Relaxed crystal structures

Ag3Zn4F12 (Im-3), relaxed in r2SCAN:
{"group": "Im-3", "cell": {"a": 7.877}, "sites": [["Ag", "6b", 0, 0.5, 0.5], ["Zn", "8c", 0.25, 0.25, 0.25], ["F", "24g", 0, 0.2091, 0.2969]]}

ZnF2 (Pnma), relaxed in r2SCAN:
{"group": "Pbnm", "cell": {"a": 4.786, "b": 9.705, "c": 3.122}, "sites": [["Zn", "4c", 0.089, 0.1329, 0.25], ["F", "4c", 0.0852, 0.7607, 0.25], ["F", "4c", 0.7789, 0.9845, 0.25]]}

AgZnF4 (P21/c), relaxed in r2SCAN:
{"group": "P2_1/c", "cell": {"a": 11.602, "b": 4.767, "c": 5.692, "beta": 99.52}, "sites": [["Zn", "4e", 0.1104, 0.0099, 0.8788], ["Ag", "4e", 0.3569, 0.0066, 0.611], ["F", "4e", 0.0464, 0.7199, 0.6355], ["F", "4e", 0.1769, 0.2557, 0.1482], ["F", "4e", 0.2807, 0.6771, 0.3976], ["F", "4e", 0.4349, 0.3256, 0.8307]]}

AgZnF4 (P42/m), relaxed in r2SCAN:
{"group": "P4_2/m", "cell": {"a": 10.077, "c": 3.177}, "sites": [["Zn", "4j", 0.2339, 0.9958, 0], ["Ag", "4j", 0.7668, 0.4868, 0], ["F", "4j", 0.0925, 0.8564, 0], ["F", "4j", 0.0822, 0.3284, 0], ["F", "4j", 0.3777, 0.142, 0], ["F", "4j", 0.5882, 0.3302, 0]]}

AgZnF4 (Pc), relaxed in r2SCAN:
{"group": "Pc", "cell": {"a": 11.142, "b": 4.888, "c": 5.574, "beta": 82.55}, "sites": [["Zn", "2a", 0.1101, 0.7604, 0.8102], ["Zn", "2a", 0.8833, 0.7417, 0.2031], ["Ag", "2a", 0.3496, 0.7634, 0.1506], ["Ag", "2a", 0.6243, 0.7521, 0.6077], ["F", "2a", 0.0528, 0.4345, 0.6376], ["F", "2a", 0.1786, -0.0534, 0.5097], ["F", "2a", 0.2815, 0.4151, 0.3458], ["F", "2a", 0.4343, 0.0813, 0.9364], ["F", "2a", 0.9446, 0.0572, 0.3862], ["F", "2a", 0.8214, 0.4577, 1.0001], ["F", "2a", 0.7051, 0.0831, 0.7681], ["F", "2a", 0.5531, 0.4155, 0.4407]]}

Ag2ZnF4 (Pbam), relaxed in PBEsol:
{"group": "Pbam", "cell": {"a": 6.223, "b": 9.419, "c": 3.088}, "sites": [["Zn", "2a", 0, 0, 0], ["Ag", "4h", 0.0367, 0.3477, 0.5], ["F", "4h", 0.1867, 0.0726, 0.5], ["F", "4g", 0.3332, 0.3201, 0]]}

Ag2ZnF4 (Pbca), relaxed in r2SCAN:
{"group": "Pbca", "cell": {"a": 5.465, "b": 5.448, "c": 12.666}, "sites": [["Zn", "4a", 0, 0, 0], ["Ag", "8c", 0.001, 0.0095, 0.3401], ["F", "8c", 0.1802, 0.32, 0.0076], ["F", "8c", 0.9765, 0.9932, 0.1597]]}
